Relaxed crystal structures

CsUSbO6 (Imma), relaxed in r2SCAN:
{"group": "Imma", "cell": {"a": 7.332, "b": 7.896, "c": 10.785}, "sites": [["Cs", "4e", 0, 0.25, 0.6118], ["U", "4a", 0, 0, 0], ["Sb", "4c", 0.25, 0.25, 0.25], ["O", "4e", 0, 0.25, 0.3145], ["O", "4e", 0, 0.25, 0.9303], ["O", "16j", 0.1962, 0.0707, 0.1255]]}

CsSbTeO6 (Imma), relaxed in r2SCAN:
{"group": "Imma", "cell": {"a": 7.211, "b": 7.256, "c": 10.246}, "sites": [["Cs", "4e", 0, 0.25, 0.6241], ["Te", "4a", 0, 0, 0], ["Sb", "4c", 0.25, 0.25, 0.25], ["O", "4e", 0, 0.25, 0.3225], ["O", "4e", 0, 0.25, 0.9316], ["O", "16j", 0.192, 0.0509, 0.1229]]}

PdSbO4 (I41md), relaxed in r2SCAN:
{"group": "I4_1md", "cell": {"a": 6.613, "c": 6.346}, "sites": [["Pd", "4a", 0, 0, 0], ["Sb", "4a", 0, 0, 0.4894], ["O", "8b", 0, 0.1931, 0.2518], ["O", "8b", 0, 0.1935, 0.7305]]}

PdSbO4 (Cmmm), relaxed in r2SCAN:
{"group": "Cmmm", "cell": {"a": 6.501, "b": 6.677, "c": 3.205}, "sites": [["Pd", "2a", 0, 0, 0], ["Sb", "2c", 0.5, 0, 0.5], ["O", "4h", 0.1977, 0, 0.5], ["O", "4i", 0, 0.3104, 0]]}
